Relaxed structures from a DFT study of EtCOOH adsorbed on Si(100)-(2×1), with one H on each dimer atom

They can include metastable forms and reference structures, such as a clean host or a free molecule. Learned potentials proposed many of the starting structures, and made any amorphous part.

A slab (C3H30O2Si56), relaxed in r2SCAN+rVV10 with the first 32 atoms held:
91
Lattice="10.8715 0 0 0 10.8715 0 0 0 31" pbc="T T F"
H 0.806 0.806 5.006
H 6.239 0.804 5
H 1.912 1.912 5.006
H 7.35 1.914 5
H 3.524 3.524 5.006
H 8.957 3.522 5
H 4.63 4.63 5.006
H 10.068 4.632 5
H 0.804 6.239 5
H 6.242 6.242 5.006
H 7.348 7.348 5.006
H 1.914 7.35 5
H 3.522 8.957 5
H 8.959 8.959 5.006
H 4.632 10.068 5
H 10.066 10.066 5.006
Si 0 0 5.928
Si 5.436 0 5.928
Si 2.718 2.718 5.928
Si 8.154 2.718 5.928
Si 0 5.436 5.928
Si 5.436 5.436 5.928
Si 2.718 8.154 5.928
Si 8.154 8.154 5.928
Si 4.077 1.359 7.287
Si 9.513 1.359 7.287
Si 1.359 4.077 7.287
Si 6.795 4.077 7.287
Si 4.077 6.795 7.287
Si 9.513 6.795 7.287
Si 1.359 9.513 7.287
Si 6.795 9.513 7.287
Si 8.131 0.023 8.643
Si 5.457 2.696 8.643
Si 10.849 2.743 8.644
Si 8.179 5.414 8.644
Si 2.694 5.459 8.645
Si 0.024 8.129 8.645
Si 5.413 8.176 8.643
Si 2.74 10.849 8.643
Si 1.361 1.362 9.917
Si 4.074 4.075 9.919
Si 6.797 6.796 9.917
Si 9.511 9.509 9.918
Si 6.795 1.361 10.081
Si 9.52 4.085 10.085
Si 1.354 6.789 10.088
Si 4.072 9.509 10.082
Si 2.71 2.724 11.241
Si 5.435 5.437 11.229
Si 8.158 8.148 11.239
Si 0.002 10.87 11.226
Si 8.158 2.725 11.474
Si 0.002 5.437 11.505
Si 2.714 8.147 11.484
Si 5.433 10.87 11.475
Si 9.589 1.287 12.711
Si 4.003 1.431 12.716
Si 6.723 4.155 12.716
Si 4.149 6.712 12.724
Si 9.438 6.873 12.747
Si 6.864 9.438 12.714
Si 1.278 9.584 12.722
Si 1.438 4.005 12.751
Si 2.218 0.494 13.935
Si 0.516 2.194 13.933
Si 4.942 3.215 13.93
Si 7.633 5.951 13.941
Si 5.933 7.652 13.937
Si 10.346 8.683 13.942
Si 8.647 10.38 13.925
Si 3.245 4.915 13.952
H 2.589 0.119 15.333
H 0.14 2.515 15.345
H 5.328 2.834 15.323
H 7.971 5.575 15.347
H 5.556 8.03 15.333
H 8.272 10.764 15.321
H 2.924 5.275 15.359
O 0.148 5.539 15.358
H 10.698 8.374 15.355
H 9.72 3.904 16.26
H 1.694 7.465 16.373
C 10.701 5.476 16.524
O 9.928 4.486 17.009
C 1.581 7.073 17.384
H 2.355 6.321 17.539
H 10.304 7.262 17.519
C 0.196 6.477 17.583
H 1.75 7.886 18.091
H 0.083 6.016 18.564

A slab (C3H30O2Si56), relaxed in r2SCAN+rVV10 with the first 32 atoms held:
91
Lattice="10.8715 0 0 0 10.8715 0 0 0 31" pbc="T T F"
H 0.806 0.806 5.006
H 6.239 0.804 5
H 1.912 1.912 5.006
H 7.35 1.914 5
H 3.524 3.524 5.006
H 8.957 3.522 5
H 4.63 4.63 5.006
H 10.068 4.632 5
H 0.804 6.239 5
H 6.242 6.242 5.006
H 7.348 7.348 5.006
H 1.914 7.35 5
H 3.522 8.957 5
H 8.959 8.959 5.006
H 4.632 10.068 5
H 10.066 10.066 5.006
Si 0 0 5.928
Si 5.436 0 5.928
Si 2.718 2.718 5.928
Si 8.154 2.718 5.928
Si 0 5.436 5.928
Si 5.436 5.436 5.928
Si 2.718 8.154 5.928
Si 8.154 8.154 5.928
Si 4.077 1.359 7.287
Si 9.513 1.359 7.287
Si 1.359 4.077 7.287
Si 6.795 4.077 7.287
Si 4.077 6.795 7.287
Si 9.513 6.795 7.287
Si 1.359 9.513 7.287
Si 6.795 9.513 7.287
Si 8.131 0.026 8.643
Si 5.461 2.696 8.643
Si 10.848 2.74 8.646
Si 8.178 5.41 8.645
Si 2.695 5.458 8.643
Si 0.023 8.131 8.643
Si 5.414 8.176 8.643
Si 2.739 10.85 8.644
Si 1.356 1.358 9.923
Si 4.079 4.078 9.917
Si 6.792 6.789 9.917
Si 9.515 9.517 9.915
Si 6.805 1.371 10.084
Si 9.51 4.071 10.09
Si 1.354 6.789 10.08
Si 4.077 9.514 10.08
Si 10.863 0.006 11.244
Si 2.722 2.719 11.231
Si 5.441 5.427 11.24
Si 8.157 8.151 11.221
Si 5.441 0.012 11.468
Si 8.155 2.724 11.51
Si 10.869 5.428 11.488
Si 2.715 8.148 11.471
Si 4.015 1.441 12.717
Si 1.438 3.995 12.728
Si 4.144 6.717 12.713
Si 9.43 6.867 12.721
Si 6.865 9.441 12.697
Si 1.288 9.581 12.713
Si 9.592 1.291 12.757
Si 6.72 4.159 12.753
Si 2.239 0.486 13.924
Si 0.545 2.185 13.945
Si 3.225 4.929 13.944
Si 7.62 5.977 13.941
Si 5.923 7.671 13.917
Si 10.374 8.647 13.933
Si 8.666 10.339 13.917
Si 4.928 3.226 13.957
H 2.615 0.108 15.32
H 2.84 5.314 15.336
H 5.551 8.059 15.311
H 10.739 8.277 15.335
H 8.25 10.639 15.327
H 0.249 2.526 15.362
H 5.282 2.843 15.356
O 8.364 2.962 15.361
H 7.962 5.697 15.358
H 10.19 5.074 15.944
H 8.703 1.006 16.475
C 8.697 2.88 16.524
C 10.242 4.793 16.997
O 8.88 1.699 17.138
H 0.257 4.175 17.14
H 8.114 4.719 17.349
C 8.974 4.051 17.425
H 10.361 5.702 17.587
H 9.056 3.708 18.456

A slab (C3H30O2Si56), relaxed in r2SCAN+rVV10 with the first 32 atoms held:
91
Lattice="10.8715 0 0 0 10.8715 0 0 0 31" pbc="T T F"
H 0.806 0.806 5.006
H 6.239 0.804 5
H 1.912 1.912 5.006
H 7.35 1.914 5
H 3.524 3.524 5.006
H 8.957 3.522 5
H 4.63 4.63 5.006
H 10.068 4.632 5
H 0.804 6.239 5
H 6.242 6.242 5.006
H 7.348 7.348 5.006
H 1.914 7.35 5
H 3.522 8.957 5
H 8.959 8.959 5.006
H 4.632 10.068 5
H 10.066 10.066 5.006
Si 0 0 5.928
Si 5.436 0 5.928
Si 2.718 2.718 5.928
Si 8.154 2.718 5.928
Si 0 5.436 5.928
Si 5.436 5.436 5.928
Si 2.718 8.154 5.928
Si 8.154 8.154 5.928
Si 4.077 1.359 7.287
Si 9.513 1.359 7.287
Si 1.359 4.077 7.287
Si 6.795 4.077 7.287
Si 4.077 6.795 7.287
Si 9.513 6.795 7.287
Si 1.359 9.513 7.287
Si 6.795 9.513 7.287
Si 8.132 0.022 8.643
Si 5.459 2.695 8.643
Si 10.85 2.74 8.643
Si 8.177 5.413 8.643
Si 2.695 5.46 8.644
Si 0.025 8.131 8.644
Si 5.412 8.176 8.644
Si 2.741 10.847 8.644
Si 1.357 1.355 9.917
Si 4.079 4.08 9.917
Si 6.793 6.793 9.918
Si 9.516 9.514 9.919
Si 6.794 1.357 10.082
Si 9.516 4.08 10.082
Si 1.366 6.801 10.086
Si 4.071 9.505 10.085
Si 2.718 2.718 11.226
Si 5.431 5.442 11.239
Si 8.155 8.152 11.229
Si 0.007 10.865 11.24
Si 8.155 2.718 11.477
Si 0.005 5.442 11.48
Si 2.718 8.153 11.504
Si 5.432 10.865 11.478
Si 9.587 1.285 12.717
Si 4 1.431 12.715
Si 1.439 4.004 12.717
Si 6.723 4.151 12.716
Si 4.153 6.718 12.746
Si 9.442 6.875 12.723
Si 6.868 9.434 12.719
Si 1.283 9.587 12.748
Si 2.201 0.524 13.938
Si 0.501 2.223 13.933
Si 4.937 3.213 13.929
Si 3.236 4.911 13.939
Si 7.658 5.936 13.935
Si 5.958 7.637 13.942
Si 10.352 8.671 13.949
Si 8.651 10.371 13.933
O 2.704 8.136 15.164
H 2.573 0.202 15.349
H 0.126 2.603 15.329
H 5.312 2.832 15.325
H 2.865 5.23 15.347
H 8.036 5.558 15.331
H 8.268 10.75 15.328
H 5.629 8.009 15.352
H 10.68 8.303 15.358
C 2.745 8.154 16.374
H 3.976 9.563 16.386
H 1.376 6.591 16.668
O 3.521 9.023 17.05
C 1.98 7.248 17.292
H 3.595 5.844 17.656
H 1.301 7.873 17.881
C 2.893 6.454 18.226
H 2.3 5.788 18.852
H 3.465 7.118 18.872

A slab (C3H30O2Si56), relaxed in r2SCAN+rVV10 with the first 32 atoms held:
91
Lattice="10.8715 0 0 0 10.8715 0 0 0 31" pbc="T T F"
H 0.806 0.806 5.006
H 6.239 0.804 5
H 1.912 1.912 5.006
H 7.35 1.914 5
H 3.524 3.524 5.006
H 8.957 3.522 5
H 4.63 4.63 5.006
H 10.068 4.632 5
H 0.804 6.239 5
H 6.242 6.242 5.006
H 7.348 7.348 5.006
H 1.914 7.35 5
H 3.522 8.957 5
H 8.959 8.959 5.006
H 4.632 10.068 5
H 10.066 10.066 5.006
Si 0 0 5.928
Si 5.436 0 5.928
Si 2.718 2.718 5.928
Si 8.154 2.718 5.928
Si 0 5.436 5.928
Si 5.436 5.436 5.928
Si 2.718 8.154 5.928
Si 8.154 8.154 5.928
Si 4.077 1.359 7.287
Si 9.513 1.359 7.287
Si 1.359 4.077 7.287
Si 6.795 4.077 7.287
Si 4.077 6.795 7.287
Si 9.513 6.795 7.287
Si 1.359 9.513 7.287
Si 6.795 9.513 7.287
Si 8.13 0.026 8.644
Si 5.46 2.695 8.646
Si 10.846 2.741 8.643
Si 8.176 5.411 8.643
Si 2.698 5.458 8.644
Si 0.023 8.132 8.644
Si 5.413 8.176 8.643
Si 2.741 10.849 8.643
Si 1.357 1.358 9.915
Si 4.081 4.078 9.923
Si 6.793 6.791 9.918
Si 9.515 9.519 9.916
Si 6.797 1.363 10.089
Si 9.505 4.07 10.084
Si 1.361 6.795 10.081
Si 4.081 9.517 10.081
Si 10.87 0.007 11.238
Si 2.713 2.719 11.228
Si 5.444 5.431 11.246
Si 8.15 8.16 11.223
Si 5.439 0.003 11.487
Si 8.154 2.714 11.503
Si 10.87 5.429 11.47
Si 2.722 8.159 11.477
Si 9.589 1.279 12.745
Si 3.994 1.438 12.72
Si 1.424 3.997 12.718
Si 4.152 6.725 12.721
Si 9.442 6.873 12.698
Si 6.879 9.441 12.727
Si 1.29 9.591 12.718
Si 6.719 4.144 12.755
Si 2.21 0.509 13.943
Si 4.895 3.24 13.94
Si 3.203 4.943 13.928
Si 7.651 5.964 13.921
Si 5.94 7.657 13.941
Si 10.376 8.647 13.924
Si 8.679 10.346 13.948
Si 0.506 2.212 13.956
H 2.599 0.128 15.335
H 2.827 5.316 15.325
H 8.084 5.651 15.319
H 5.574 8.026 15.342
H 10.752 8.254 15.316
H 0.145 2.595 15.352
H 5.19 2.872 15.351
H 8.333 10.675 15.353
O 7.85 2.359 15.906
H 5.794 0.486 16.209
H 7.906 4.481 16.742
C 7.268 2.724 16.9
C 6.159 0.479 17.237
H 7.096 10.795 17.247
O 7.36 3.984 17.373
C 6.354 1.891 17.754
H 5.405 2.432 17.82
H 5.435 10.817 17.853
H 6.76 1.899 18.77

A slab (C3H30O2Si56), relaxed in r2SCAN+rVV10 with the first 32 atoms held:
91
Lattice="10.8715 0 0 0 10.8715 0 0 0 31" pbc="T T F"
H 0.806 0.806 5.006
H 6.239 0.804 5
H 1.912 1.912 5.006
H 7.35 1.914 5
H 3.524 3.524 5.006
H 8.957 3.522 5
H 4.63 4.63 5.006
H 10.068 4.632 5
H 0.804 6.239 5
H 6.242 6.242 5.006
H 7.348 7.348 5.006
H 1.914 7.35 5
H 3.522 8.957 5
H 8.959 8.959 5.006
H 4.632 10.068 5
H 10.066 10.066 5.006
Si 0 0 5.928
Si 5.436 0 5.928
Si 2.718 2.718 5.928
Si 8.154 2.718 5.928
Si 0 5.436 5.928
Si 5.436 5.436 5.928
Si 2.718 8.154 5.928
Si 8.154 8.154 5.928
Si 4.077 1.359 7.287
Si 9.513 1.359 7.287
Si 1.359 4.077 7.287
Si 6.795 4.077 7.287
Si 4.077 6.795 7.287
Si 9.513 6.795 7.287
Si 1.359 9.513 7.287
Si 6.795 9.513 7.287
Si 8.134 0.024 8.641
Si 5.46 2.696 8.644
Si 8.166 5.415 8.648
Si 2.693 5.461 8.645
Si 0.025 8.129 8.641
Si 5.422 8.154 8.638
Si 2.733 10.867 8.642
Si 10.854 2.74 8.651
Si 4.079 4.081 9.918
Si 9.517 9.512 9.912
Si 1.376 1.386 9.953
Si 6.779 6.772 9.953
Si 4.074 9.502 10.029
Si 6.802 1.364 10.079
Si 9.504 4.076 10.075
Si 1.354 6.791 10.086
Si 0 0.007 11.232
Si 8.165 8.144 11.228
Si 2.757 2.75 11.284
Si 5.401 5.412 11.288
Si 2.719 8.182 11.448
Si 5.447 10.823 11.416
Si 8.148 2.733 11.493
Si 10.859 5.423 11.48
Si 9.594 1.292 12.724
Si 4.034 1.35 12.67
Si 4.141 6.782 12.718
Si 9.431 6.859 12.731
Si 6.882 9.437 12.699
Si 1.279 9.588 12.716
Si 1.432 4.024 12.756
Si 6.703 4.145 12.776
Si 2.23 0.491 13.931
Si 0.524 2.198 13.947
Si 5.943 7.685 13.948
Si 10.36 8.66 13.933
Si 8.662 10.368 13.927
Si 7.629 5.966 13.963
Si 5.333 2.702 14.059
Si 2.75 5.469 14.069
H 1.812 6.402 14.768
H 6.271 1.86 14.863
O 4.22 3.298 15.135
H 2.613 0.115 15.324
H 5.585 8.129 15.324
H 10.733 8.301 15.334
H 8.278 10.732 15.324
H 0.139 2.542 15.35
H 8.017 5.611 15.363
C 3.76 4.587 15.488
O 4.865 5.436 15.749
H 2.027 3.791 16.444
H 5.293 5.131 16.562
C 2.884 4.408 16.729
H 2.495 5.389 17.012
H 4.023 2.791 17.622
C 3.615 3.762 17.902
H 4.431 4.387 18.276
H 2.929 3.617 18.737
